Relaxed structures: P63/mmc MnAs(10-10) on Fm-3m Cu(110)

3 cells of MnAs(10-10) on 7 of Cu(110), with [1-210] along [001]; the film is strained by +3.6% and −4.5% in the plane and +0.5% along its normal. The learned potential PET-MAD placed the film on the substrate, for up to three pairs of terminations. DFT then relaxed up to 6 Å on each side of the interface, with the rest of the substrate held and the rest of the film rigid, and the same atoms of each slab alone.

The interface (24 As, 70 Cu and 24 Mn atoms), relaxed in r2SCAN+rVV10:
118
Lattice="0 3.5694 0 -17.6675 0 0 0 0 38.4" pbc="T T F"
Cu -16.402 1.783 6.998
Cu -13.878 1.783 6.998
Cu -11.354 1.783 6.998
Cu -8.83 1.783 6.998
Cu -6.306 1.783 6.998
Cu -3.782 1.783 6.998
Cu -1.258 1.783 6.998
Cu -17.663 3.568 8.133
Cu -15.14 3.568 8.133
Cu -12.616 3.568 8.133
Cu -10.092 3.568 8.133
Cu -7.568 3.568 8.133
Cu -5.044 3.568 8.133
Cu -2.52 3.568 8.133
Cu -16.401 1.785 9.431
Cu -13.877 1.785 9.431
Cu -11.353 1.785 9.431
Cu -8.829 1.785 9.431
Cu -6.305 1.785 9.431
Cu -3.781 1.785 9.431
Cu -1.257 1.785 9.431
Cu -15.142 0 10.666
Cu -12.618 0 10.666
Cu -10.094 0 10.666
Cu -7.57 0 10.666
Cu -5.046 0 10.666
Cu -2.523 0 10.666
Cu 0.001 0 10.666
Cu -16.406 1.785 11.904
Cu -13.882 1.785 11.904
Cu -11.358 1.785 11.904
Cu -8.834 1.785 11.904
Cu -6.31 1.785 11.904
Cu -3.786 1.785 11.904
Cu -1.262 1.785 11.904
Cu -15.153 0 13.146
Cu -12.615 0 13.146
Cu -10.097 0 13.17
Cu -7.572 0 13.162
Cu -5.051 0 13.179
Cu -2.529 0 13.161
Cu -0.004 0 13.169
Cu -16.418 1.784 14.406
Cu -13.886 1.784 14.38
Cu -11.355 1.784 14.407
Cu -8.842 1.784 14.422
Cu -6.306 1.784 14.424
Cu -3.8 1.784 14.423
Cu -1.263 1.784 14.421
Cu -15.152 3.569 15.623
Cu -12.624 3.569 15.622
Cu -7.577 3.569 15.641
Cu -2.532 3.568 15.639
Cu -10.095 0 15.702
Cu -5.055 3.568 15.736
Cu -0.013 3.569 15.7
Cu -16.418 1.784 16.909
Cu -13.89 1.784 16.861
Cu -11.36 1.784 16.909
Cu -6.3 1.784 16.948
Cu -3.811 1.783 16.946
Cu -1.253 1.784 16.949
Cu -8.858 1.784 16.951
Cu -15.183 3.568 18.091
Cu -12.598 3.569 18.089
Cu -7.552 3.568 18.077
Cu -2.561 3.568 18.075
Cu -17.604 3.568 18.229
Cu -10.177 3.569 18.232
Cu -5.054 3.568 18.28
As -13.884 1.783 19.425
As -8.119 1.783 19.566
As -1.967 1.783 19.559
Mn -15.379 3.567 20.649
Mn -12.381 3.567 20.645
Mn -6.498 3.567 20.571
Mn -3.594 3.567 20.568
Mn -9.491 3.567 20.73
Mn -0.602 3.567 20.733
As -5.045 1.782 21.638
As -16.808 1.782 21.731
As -10.953 1.782 21.728
As -13.879 3.567 22.758
As -7.961 3.567 22.757
As -2.133 3.567 22.757
Mn -9.451 1.782 23.849
Mn -6.506 1.782 23.832
Mn -3.587 1.782 23.834
Mn -15.341 1.782 23.867
Mn -12.419 1.782 23.866
Mn -0.643 1.782 23.85
As -16.825 3.567 24.937
As -10.936 3.567 24.937
As -5.047 3.567 24.937
As -13.881 1.782 26.021
As -7.991 1.782 26.021
As -2.102 1.782 26.021
Mn -15.353 3.567 27.105
Mn -12.408 3.567 27.105
Mn -9.464 3.567 27.105
Mn -6.519 3.567 27.105
Mn -3.575 3.567 27.105
Mn -0.63 3.567 27.105
As -16.825 1.782 28.189
As -10.936 1.782 28.189
As -5.047 1.782 28.189
As -13.881 3.567 29.272
As -7.991 3.567 29.272
As -2.102 3.567 29.272
Mn -15.353 1.782 30.356
Mn -12.408 1.782 30.356
Mn -9.464 1.782 30.356
Mn -6.519 1.782 30.356
Mn -3.575 1.782 30.356
Mn -0.63 1.782 30.356
As -16.825 3.567 31.44
As -10.936 3.567 31.44
As -5.047 3.567 31.44

The strained slab of P63/mmc MnAs(10-10) alone (24 As and 24 Mn atoms), relaxed in r2SCAN+rVV10:
48
Lattice="0 3.5694 0 -17.6675 0 0 0 0 25.6" pbc="T T F"
As -13.882 1.78 6.777
As -7.992 1.78 6.777
As -2.103 1.78 6.777
Mn -15.274 3.564 7.956
Mn -12.489 3.564 7.957
Mn -9.385 3.564 7.956
Mn -6.6 3.564 7.957
Mn -3.496 3.564 7.956
Mn -0.711 3.564 7.957
As -16.826 1.78 8.938
As -10.937 1.78 8.938
As -5.048 1.78 8.938
As -13.882 3.564 10.126
As -7.993 3.564 10.126
As -2.104 3.564 10.126
Mn -15.362 1.78 11.169
Mn -12.401 1.78 11.168
Mn -9.473 1.78 11.169
Mn -6.512 1.78 11.168
Mn -3.584 1.78 11.169
Mn -0.623 1.78 11.168
As -16.827 3.564 12.258
As -10.938 3.564 12.258
As -5.048 3.564 12.258
As -13.882 1.78 13.342
As -7.993 1.78 13.342
As -2.104 1.78 13.342
Mn -15.354 3.564 14.426
Mn -12.41 3.564 14.426
Mn -9.465 3.564 14.426
Mn -6.521 3.564 14.426
Mn -3.576 3.564 14.426
Mn -0.631 3.564 14.426
As -16.827 1.78 15.509
As -10.938 1.78 15.509
As -5.048 1.78 15.509
As -13.882 3.564 16.593
As -7.993 3.564 16.593
As -2.104 3.564 16.593
Mn -15.354 1.78 17.677
Mn -12.41 1.78 17.677
Mn -9.465 1.78 17.677
Mn -6.521 1.78 17.677
Mn -3.576 1.78 17.677
Mn -0.631 1.78 17.677
As -16.827 3.564 18.761
As -10.938 3.564 18.761
As -5.048 3.564 18.761
